Relaxed structures: Pbcn Mo2C(010) on P-31m SrSb2O6(11-20)

2 cells of Mo2C(010) on 1 of SrSb2O6(11-20), with [001] along [0001]; the film is strained by +2.7% and −3.0% in the plane and +0.5% along its normal. The learned potential PET-MAD placed the film on the substrate, for up to three pairs of terminations. DFT then relaxed up to 6 Å on each side of the interface, with the rest of the substrate held and the rest of the film rigid, and the same atoms of each slab alone.

The interface (16 C, 32 Mo, 42 O, 14 Sb and 7 Sr atoms), relaxed in r2SCAN+rVV10:
111
Lattice="5.3474 0 0 0 9.1558 0 0 0 43.2" pbc="T T F"
O 1.588 1.703 6.507
O 1.588 7.448 6.504
O 1.15 4.577 7.089
Sr 0.118 9.154 7.52
Sb 2.303 3.039 7.571
Sb 2.304 6.115 7.569
O 3.579 4.576 7.835
O 3.697 1.841 8.497
O 3.698 7.312 8.496
O 1.461 2.849 9.331
O 1.457 6.308 9.326
O 1.571 -0.001 9.538
Sr 5.216 4.577 10.093
Sb 2.681 1.53 10.194
Sb 2.68 7.623 10.193
O 3.814 9.153 10.796
O 3.788 2.849 11.194
O 3.786 6.303 11.193
O 1.566 1.726 11.848
O 1.566 7.43 11.848
O 1.566 4.578 12.193
Sr 0 0 12.844
Sb 2.674 3.052 12.844
Sb 2.674 6.104 12.844
O 3.781 4.578 13.494
O 3.781 1.726 13.84
O 3.781 7.43 13.84
O 1.566 2.852 14.491
O 1.566 6.303 14.491
O 1.566 0 14.836
Sb 2.674 1.526 15.487
Sr 0 4.578 15.487
Sb 2.674 7.63 15.487
O 3.781 0 16.137
O 3.781 2.852 16.483
O 3.781 6.303 16.483
O 1.566 1.726 17.134
O 1.566 7.43 17.134
O 1.566 4.578 17.479
Sr 0 0 18.13
Sb 2.674 3.052 18.13
Sb 2.674 6.104 18.13
O 3.781 4.578 18.78
O 3.771 1.724 19.137
O 3.769 7.408 19.171
O 1.551 2.871 19.768
O 1.562 6.242 19.775
O 1.54 9.127 20.085
Sb 2.619 1.508 20.733
Sb 2.623 7.577 20.799
Sr 5.308 4.606 20.903
O 3.678 9.149 21.44
O 3.723 2.737 21.875
O 3.791 6.413 21.939
O 1.403 1.713 22.305
O 1.451 7.387 22.338
O 1.77 4.584 22.759
Sr 5.329 9.078 23.16
Sb 2.497 2.906 23.449
Sb 2.655 6.188 23.62
O 4.236 4.835 24.367
O 4.908 2.157 24.734
O 4.811 7.351 24.86
Mo 3.556 3.557 25.948
Mo 0.084 5.605 25.896
C 1.87 0.031 25.996
C 1.817 4.625 25.959
Mo 3.498 7.964 26.148
Mo 0.291 1.319 26.216
C 4.557 0.025 27.423
Mo 2.798 1.206 27.511
C 4.555 4.621 27.456
Mo 2.761 5.815 27.492
Mo 0.949 7.997 27.531
Mo 1.025 3.451 27.552
Mo 3.664 3.488 29.02
Mo 0.09 5.728 29.031
Mo 0.112 1.131 29.067
C 1.908 2.307 29.073
C 1.863 6.899 29.054
Mo 3.655 8.095 29.052
Mo 2.823 1.145 30.524
C 4.556 2.338 30.523
Mo 0.968 3.496 30.505
Mo 2.795 5.729 30.502
C 4.549 6.891 30.523
Mo 0.944 8.075 30.513
C 1.882 0.034 32.065
Mo 0.128 1.205 32.081
Mo 3.638 3.445 32.077
C 1.882 4.612 32.065
Mo 0.128 5.783 32.081
Mo 3.638 8.023 32.077
C 4.556 0.033 33.543
Mo 2.772 1.209 33.546
Mo 0.993 3.439 33.544
C 4.556 4.611 33.543
Mo 2.772 5.787 33.546
Mo 0.993 8.017 33.544
Mo 0.138 1.094 35.126
Mo 3.637 3.553 35.128
Mo 0.138 5.672 35.126
Mo 3.637 8.131 35.128
C 1.887 2.324 35.152
C 1.887 6.902 35.152
Mo 2.979 1.114 36.357
Mo 0.798 3.535 36.358
Mo 2.979 5.692 36.357
Mo 0.798 8.112 36.358
C 4.562 2.325 36.678
C 4.562 6.903 36.678

The strained slab of Pbcn Mo2C(010) alone (16 C and 32 Mo atoms), relaxed in r2SCAN+rVV10:
48
Lattice="5.3474 0 0 0 9.1558 0 0 0 24" pbc="T T F"
C 1.903 0.008 6.647
C 1.903 4.586 6.647
Mo 0.309 1.233 6.938
Mo 3.495 3.36 6.939
Mo 0.309 5.811 6.938
Mo 3.495 7.938 6.939
C 4.576 0.008 8.128
Mo 2.822 1.238 8.15
Mo 0.982 3.354 8.148
C 4.576 4.586 8.128
Mo 2.822 5.816 8.15
Mo 0.982 7.932 8.148
C 1.902 2.297 9.724
C 1.902 6.875 9.724
Mo 0.104 1.083 9.768
Mo 3.7 3.511 9.769
Mo 0.104 5.661 9.768
Mo 3.7 8.088 9.769
Mo 2.809 1.128 11.22
C 4.577 2.296 11.223
Mo 0.997 3.466 11.219
Mo 2.809 5.706 11.22
C 4.577 6.874 11.223
Mo 0.997 8.044 11.219
C 1.902 0.008 12.767
Mo 0.147 1.179 12.784
Mo 3.657 3.418 12.779
C 1.902 4.585 12.767
Mo 0.147 5.756 12.784
Mo 3.657 7.996 12.779
C 4.575 0.006 14.245
Mo 2.792 1.182 14.249
Mo 1.012 3.413 14.246
C 4.575 4.584 14.245
Mo 2.792 5.76 14.249
Mo 1.012 7.991 14.246
Mo 0.157 1.067 15.828
Mo 3.657 3.526 15.83
Mo 0.157 5.645 15.828
Mo 3.657 8.104 15.83
C 1.907 2.297 15.855
C 1.907 6.875 15.855
Mo 2.999 1.087 17.059
Mo 0.818 3.508 17.06
Mo 2.999 5.665 17.059
Mo 0.818 8.086 17.06
C 4.582 2.298 17.381
C 4.582 6.876 17.381

The interface (16 C, 32 Mo, 42 O, 14 Sb and 7 Sr atoms), relaxed in r2SCAN+rVV10:
111
Lattice="5.3474 0 0 0 9.1558 0 0 0 44.8" pbc="T T F"
O 1.588 1.703 7.26
O 1.588 7.448 7.257
O 1.15 4.577 7.841
Sb 2.303 3.039 8.323
Sb 2.304 6.115 8.321
Sr 0.118 9.154 8.272
O 3.579 4.576 8.588
O 3.697 1.841 9.249
O 3.698 7.312 9.249
O 1.461 2.849 10.084
O 1.457 6.308 10.078
O 1.571 -0.001 10.291
Sr 5.216 4.577 10.845
Sb 2.681 1.53 10.947
Sb 2.68 7.623 10.945
O 3.814 9.153 11.549
O 3.788 2.849 11.946
O 3.786 6.303 11.946
O 1.566 1.726 12.6
O 1.566 7.43 12.6
O 1.566 4.578 12.946
Sr 0 0 13.596
Sb 2.674 3.052 13.596
Sb 2.674 6.104 13.596
O 3.781 4.578 14.247
O 3.781 1.726 14.593
O 3.781 7.43 14.593
O 1.566 2.852 15.243
O 1.566 6.303 15.243
O 1.566 0 15.589
Sb 2.674 1.526 16.239
Sr 0 4.578 16.239
Sb 2.674 7.63 16.239
O 3.781 0 16.89
O 3.781 2.852 17.236
O 3.781 6.303 17.236
O 1.566 1.726 17.886
O 1.566 7.43 17.886
O 1.566 4.578 18.232
Sr 0 0 18.882
Sb 2.674 3.052 18.882
Sb 2.674 6.104 18.882
O 3.781 4.578 19.533
O 3.751 1.721 19.901
O 3.763 7.422 19.918
O 1.528 2.88 20.466
O 1.577 6.244 20.57
O 1.492 9.118 20.906
Sb 2.589 1.558 21.507
Sb 2.638 7.598 21.552
Sr 5.338 4.483 21.689
O 3.652 0.016 22.171
O 3.727 2.732 22.655
O 3.82 6.433 22.722
O 1.318 1.922 22.931
O 1.528 7.448 23.216
O 1.802 4.649 23.544
Sr 0.034 0.13 23.759
Sb 2.52 2.936 24.307
Sb 2.641 6.266 24.349
O 4.152 4.174 25.285
O 4.093 8.146 25.43
O 4.515 1.616 25.509
Mo 3.42 0.478 26.78
Mo 5.098 3.045 26.762
C 1.484 4.041 26.805
C 1.628 8.675 26.781
Mo 3.291 5.037 26.899
Mo 5.237 7.664 26.93
C 4.259 1.784 28.242
C 4.237 6.351 28.252
Mo 0.66 0.565 28.412
Mo 2.498 2.984 28.388
Mo 0.658 5.229 28.404
Mo 2.518 7.515 28.412
Mo 3.351 0.606 29.767
C 1.582 1.789 29.846
Mo 5.161 2.961 29.765
Mo 3.353 5.187 29.823
Mo 5.165 7.532 29.833
C 1.588 6.358 29.879
Mo 0.675 0.66 31.371
Mo 2.502 2.912 31.368
C 4.271 4.058 31.369
Mo 0.663 5.243 31.385
Mo 2.515 7.491 31.381
C 4.255 8.671 31.37
Mo 3.345 0.664 32.857
Mo 5.179 2.909 32.859
C 1.589 4.075 32.867
Mo 3.345 5.242 32.857
Mo 5.179 7.486 32.859
C 1.589 8.653 32.867
Mo 0.665 0.626 34.403
C 4.261 1.786 34.385
Mo 2.509 2.947 34.403
Mo 0.665 5.203 34.403
C 4.261 6.364 34.385
Mo 2.509 7.525 34.403
Mo 3.338 0.619 35.884
C 1.586 1.785 35.93
Mo 5.184 2.952 35.885
Mo 3.338 5.196 35.884
C 1.586 6.363 35.93
Mo 5.184 7.53 35.885
Mo 0.656 0.449 37.256
Mo 2.517 3.121 37.254
Mo 0.656 5.027 37.256
Mo 2.517 7.699 37.254
C 4.262 4.073 37.5
C 4.262 8.651 37.5

The strained slab of Pbcn Mo2C(010) alone (16 C and 32 Mo atoms), relaxed in r2SCAN+rVV10:
48
Lattice="5.3474 0 0 0 9.1558 0 0 0 24" pbc="T T F"
C 1.655 4.165 6.622
C 1.655 8.742 6.622
Mo 3.443 0.477 6.785
Mo 5.216 3.272 6.785
Mo 3.442 5.055 6.785
Mo 5.216 7.85 6.785
C 4.329 1.875 8.109
C 4.329 6.453 8.109
Mo 0.699 0.668 8.28
Mo 2.612 3.083 8.28
Mo 0.699 5.246 8.28
Mo 2.612 7.661 8.28
Mo 3.402 0.694 9.681
C 1.656 1.875 9.715
Mo 5.256 3.056 9.682
Mo 3.403 5.272 9.681
C 1.656 6.453 9.715
Mo 5.256 7.634 9.682
C 4.329 4.164 11.247
C 4.329 8.742 11.247
Mo 0.743 0.753 11.255
Mo 2.568 2.997 11.255
Mo 0.743 5.331 11.255
Mo 2.568 7.575 11.255
Mo 3.412 0.754 12.736
Mo 5.247 2.998 12.739
C 1.656 4.164 12.747
Mo 3.412 5.331 12.736
Mo 5.247 7.576 12.739
C 1.656 8.742 12.747
Mo 0.733 0.715 14.282
C 4.328 1.875 14.265
Mo 2.576 3.037 14.283
Mo 0.733 5.293 14.282
C 4.328 6.453 14.265
Mo 2.576 7.614 14.283
Mo 3.405 0.708 15.763
C 1.653 1.874 15.81
Mo 5.251 3.041 15.764
Mo 3.405 5.286 15.763
C 1.653 6.452 15.81
Mo 5.251 7.619 15.764
Mo 0.723 0.538 17.135
Mo 2.584 3.211 17.134
Mo 0.723 5.116 17.135
Mo 2.584 7.789 17.134
C 4.329 4.163 17.38
C 4.329 8.741 17.38
